Relaxed structures: Im-3m Ta(100) on Fm-3m LaS(100)

8 cells of Ta(100) on 5 of LaS(100), with [011] along [01-3]; the film is strained by −0.5% and −0.5% in the plane and +0.8% along its normal. The learned potential PET-MAD placed the film on the substrate, for up to three pairs of terminations. DFT then relaxed up to 6 Å on each side of the interface, with the rest of the substrate held and the rest of the film rigid, and the same atoms of each slab alone.

The interface (La20S20Ta56), relaxed in r2SCAN+rVV10:
96
Lattice="4.1477 8.2953 0 -8.2953 4.1477 0 0 0 34.56" pbc="T T F"
S -0.001 0.006 6.736
S -4.149 4.153 6.736
S -0.001 4.153 6.736
S -4.149 8.301 6.736
S -0.001 8.301 6.736
La -2.076 2.08 6.984
La -6.224 6.227 6.984
La -2.076 6.227 6.984
La 2.072 6.227 6.984
La -2.076 10.375 6.984
La 0 0.004 9.781
S -2.076 2.078 9.79
La -4.148 4.152 9.781
La 0 4.152 9.781
S -6.223 6.226 9.79
S -2.076 6.226 9.79
S 2.072 6.226 9.79
La -4.148 8.3 9.781
La 0 8.3 9.781
S -2.076 10.374 9.79
S 0.002 0.011 12.729
La -2.092 2.09 12.687
S -4.156 4.175 12.696
S 0 4.157 12.734
La 2.075 6.236 12.711
S -0.009 8.287 12.686
La -2.06 10.374 12.709
La -6.226 6.228 12.797
La -2.079 6.224 12.757
S -4.147 8.297 12.753
S -2.012 2.164 15.497
S -2.103 10.251 15.544
S 2.129 6.32 15.564
La 0.107 8.39 15.636
La 0.007 0.018 15.694
La -4.22 4.035 15.655
La -0.01 4.286 15.693
La -4.209 8.27 15.718
S -2.097 6.25 15.834
S -6.308 6.189 15.885
Ta -2.241 2.258 17.98
Ta 2.373 7.159 18.031
Ta -1.687 9.897 18.016
Ta -6.342 4.552 18.148
Ta -0.55 6.491 18.106
Ta 0.906 2.999 18.16
Ta -3.206 5.606 18.152
Ta -4.574 8.648 18.538
Ta -4.393 3.402 19.642
Ta 0.565 8.604 19.578
Ta -0.373 1.161 19.673
Ta -1.332 4.33 19.686
Ta 1.558 5.391 19.824
Ta -2.398 7.596 19.812
Ta -3.532 10.761 19.765
Ta -5.467 6.441 19.896
Ta -2.442 2.301 21.297
Ta 0.645 3.318 21.439
Ta -6.572 4.386 21.417
Ta -3.427 5.396 21.424
Ta -0.373 6.503 21.407
Ta 2.691 7.527 21.394
Ta -4.514 8.596 21.425
Ta -1.361 9.632 21.385
Ta -0.363 1.286 23.045
Ta -4.51 3.36 23.045
Ta -1.4 4.397 23.045
Ta 1.711 5.434 23.045
Ta -5.547 6.471 23.045
Ta -2.437 7.508 23.045
Ta 0.674 8.545 23.045
Ta -3.474 10.618 23.045
Ta -2.438 2.322 24.732
Ta 0.673 3.359 24.732
Ta -6.586 4.396 24.732
Ta -3.475 5.433 24.732
Ta -0.364 6.47 24.732
Ta 2.747 7.507 24.732
Ta -4.512 8.544 24.732
Ta -1.401 9.581 24.732
Ta -0.366 1.286 26.404
Ta -4.514 3.36 26.404
Ta -1.403 4.397 26.404
Ta 1.707 5.434 26.404
Ta -5.551 6.471 26.404
Ta -2.44 7.507 26.404
Ta 0.671 8.544 26.404
Ta -3.477 10.618 26.404
Ta -2.442 2.324 27.858
Ta 0.668 3.361 27.858
Ta -6.59 4.398 27.858
Ta -3.479 5.435 27.858
Ta -0.369 6.472 27.858
Ta 2.742 7.509 27.858
Ta -4.516 8.546 27.858
Ta -1.406 9.583 27.858

The strained slab of Im-3m Ta(100) alone (Ta56), relaxed in r2SCAN+rVV10:
56
Lattice="4.1477 8.2953 0 -8.2953 4.1477 0 0 0 23.04" pbc="T T F"
Ta -2.283 2.038 6.715
Ta 0.828 3.074 6.715
Ta -6.431 4.111 6.715
Ta -3.32 5.148 6.715
Ta -0.209 6.185 6.715
Ta 2.901 7.222 6.715
Ta -4.357 8.259 6.715
Ta -1.246 9.296 6.715
Ta -0.208 1 8.178
Ta -4.355 3.074 8.178
Ta -1.245 4.111 8.178
Ta 1.866 5.147 8.178
Ta -5.392 6.184 8.178
Ta -2.282 7.221 8.178
Ta 0.829 8.258 8.178
Ta -3.319 10.332 8.178
Ta -2.28 2.036 9.819
Ta 0.831 3.073 9.819
Ta -6.428 4.11 9.819
Ta -3.317 5.147 9.819
Ta -0.206 6.184 9.819
Ta 2.904 7.221 9.819
Ta -4.354 8.258 9.819
Ta -1.243 9.294 9.819
Ta -0.206 0.999 11.516
Ta -4.354 3.073 11.516
Ta -1.243 4.11 11.516
Ta 1.868 5.147 11.516
Ta -5.39 6.184 11.516
Ta -2.28 7.221 11.516
Ta 0.831 8.258 11.516
Ta -3.317 10.331 11.516
Ta -2.281 2.035 13.203
Ta 0.83 3.072 13.203
Ta -6.429 4.109 13.203
Ta -3.318 5.146 13.203
Ta -0.207 6.183 13.203
Ta 2.904 7.22 13.203
Ta -4.355 8.257 13.203
Ta -1.244 9.294 13.203
Ta -0.21 0.999 14.875
Ta -4.357 3.073 14.875
Ta -1.247 4.109 14.875
Ta 1.864 5.146 14.875
Ta -5.394 6.183 14.875
Ta -2.283 7.22 14.875
Ta 0.827 8.257 14.875
Ta -3.32 10.331 14.875
Ta -2.285 2.037 16.329
Ta 0.825 3.074 16.329
Ta -6.433 4.111 16.329
Ta -3.322 5.148 16.329
Ta -0.212 6.185 16.329
Ta 2.899 7.222 16.329
Ta -4.359 8.259 16.329
Ta -1.249 9.296 16.329
